Relaxed structures: Fm-3m HfC(100) on P4/nmm ZrSiS(001)

5 cells of HfC(100) on 4 of ZrSiS(001), with [031] along [100]; the film is strained by −3.2% and −3.2% in the plane and +1.1% along its normal. The learned potential PET-MAD placed the film on the substrate, for up to three pairs of terminations. DFT then relaxed up to 6 Å on each side of the interface, with the rest of the substrate held and the rest of the film rigid, and the same atoms of each slab alone.

The interface (25 C, 25 Hf, 16 S, 16 Si and 16 Zr atoms), relaxed in r2SCAN+rVV10:
98
Lattice="7.0876 0 0 0 7.0876 0 0 0 40.32" pbc="T T F"
S 1.773 0.002 6.97
S 5.316 0.002 6.97
S 1.773 3.546 6.97
S 5.316 3.546 6.97
Zr 0.002 1.774 7.926
Zr 3.545 1.774 7.926
Zr 0.002 5.317 7.926
Zr 3.545 5.317 7.926
Si 3.542 0.001 10.087
Si 7.086 0.001 10.087
Si 1.772 1.772 10.088
Si 5.316 1.772 10.088
Si 3.542 3.545 10.087
Si 7.086 3.545 10.087
Si 1.772 5.316 10.088
Si 5.316 5.316 10.088
Zr 1.772 0 12.248
Zr 5.316 0 12.248
Zr 1.772 3.544 12.248
Zr 5.316 3.544 12.248
S 0 1.772 13.133
S 3.544 1.772 13.133
S 0 5.316 13.133
S 3.544 5.316 13.133
S 1.772 0 15.115
S 5.316 0 15.115
S 1.772 3.544 15.115
S 5.316 3.544 15.115
Zr 0 1.772 15.999
Zr 3.544 1.772 15.999
Zr 0 5.316 15.999
Zr 3.544 5.316 15.999
Si 3.538 0.004 18.188
Si 1.768 1.767 18.188
Si 5.311 1.769 18.181
Si 0.002 3.539 18.181
Si 3.541 3.549 18.181
Si 1.775 5.321 18.188
Si 5.32 5.319 18.181
Si 0.005 7.084 18.188
Zr 5.315 0 20.343
Zr 1.771 3.544 20.343
Zr 5.315 3.544 20.328
Zr 1.771 0 20.378
S 7.02 1.7 21.303
S 3.471 1.84 21.302
S 0.071 5.249 21.303
S 3.61 5.388 21.303
C 1.762 0.008 24.019
Hf 6.721 0.744 24.054
C 4.623 1.418 24.124
Hf 2.498 2.137 24.055
C 0.352 2.869 24.124
C 3.171 4.235 24.124
Hf 1.026 4.967 24.053
C 5.989 5.687 24.123
Hf 3.891 6.36 24.054
Hf 5.305 3.552 24.208
Hf 1.762 0.008 26.382
C 6.731 0.717 26.397
Hf 4.591 1.412 26.411
C 2.471 2.127 26.396
Hf 0.358 2.838 26.411
C 5.306 3.552 26.404
Hf 3.165 4.267 26.411
C 1.052 4.978 26.397
Hf 6.02 5.692 26.411
C 3.88 6.387 26.397
C 1.762 0.009 28.745
Hf 6.723 0.717 28.745
C 4.597 1.426 28.745
Hf 2.47 2.135 28.745
C 0.344 2.844 28.745
Hf 5.305 3.553 28.745
C 3.179 4.261 28.745
Hf 1.053 4.97 28.745
C 6.014 5.679 28.745
Hf 3.888 6.387 28.745
Hf 1.762 0.009 31.043
Hf 4.597 1.426 31.043
Hf 0.345 2.844 31.043
Hf 3.18 4.261 31.043
Hf 6.015 5.679 31.043
C 6.722 0.716 31.108
C 2.47 2.133 31.108
C 5.305 3.551 31.108
C 1.052 4.968 31.108
C 3.887 6.386 31.108
Hf 6.723 0.716 33.332
Hf 2.47 2.134 33.332
Hf 5.305 3.551 33.332
Hf 1.053 4.969 33.332
Hf 3.888 6.386 33.332
C 1.762 0.007 33.429
C 4.597 1.424 33.429
C 0.344 2.842 33.429
C 3.179 4.259 33.429
C 6.014 5.677 33.429

The strained slab of Fm-3m HfC(100) alone (25 C and 25 Hf atoms), relaxed in r2SCAN+rVV10:
50
Lattice="7.0876 0 0 0 7.0876 0 0 0 22.4" pbc="T T F"
C 1.759 0.012 6.532
C 4.594 1.429 6.532
C 0.342 2.847 6.532
C 3.176 4.264 6.532
C 6.012 5.682 6.532
Hf 6.72 0.721 6.581
Hf 2.468 2.138 6.581
Hf 5.303 3.555 6.581
Hf 1.05 4.973 6.581
Hf 3.885 6.391 6.581
C 6.72 0.721 8.85
C 2.468 2.138 8.85
C 5.303 3.556 8.85
C 1.05 4.973 8.85
C 3.885 6.391 8.85
Hf 1.759 0.012 8.869
Hf 4.594 1.429 8.869
Hf 0.342 2.847 8.869
Hf 3.177 4.264 8.869
Hf 6.012 5.682 8.869
C 1.759 0.012 11.2
Hf 6.72 0.721 11.2
C 4.594 1.429 11.2
Hf 2.468 2.138 11.2
C 0.342 2.847 11.2
Hf 5.303 3.556 11.2
C 3.177 4.264 11.2
Hf 1.05 4.973 11.2
C 6.012 5.682 11.2
Hf 3.885 6.391 11.2
Hf 1.76 0.012 13.498
Hf 4.595 1.429 13.498
Hf 0.342 2.847 13.498
Hf 3.177 4.264 13.498
Hf 6.012 5.682 13.498
C 6.72 0.719 13.563
C 2.467 2.136 13.563
C 5.302 3.554 13.563
C 1.05 4.971 13.563
C 3.885 6.389 13.563
Hf 6.72 0.72 15.787
Hf 2.468 2.137 15.787
Hf 5.303 3.554 15.787
Hf 1.05 4.972 15.787
Hf 3.885 6.39 15.787
C 1.759 0.01 15.883
C 4.594 1.427 15.883
C 0.342 2.845 15.883
C 3.177 4.263 15.883
C 6.012 5.68 15.883
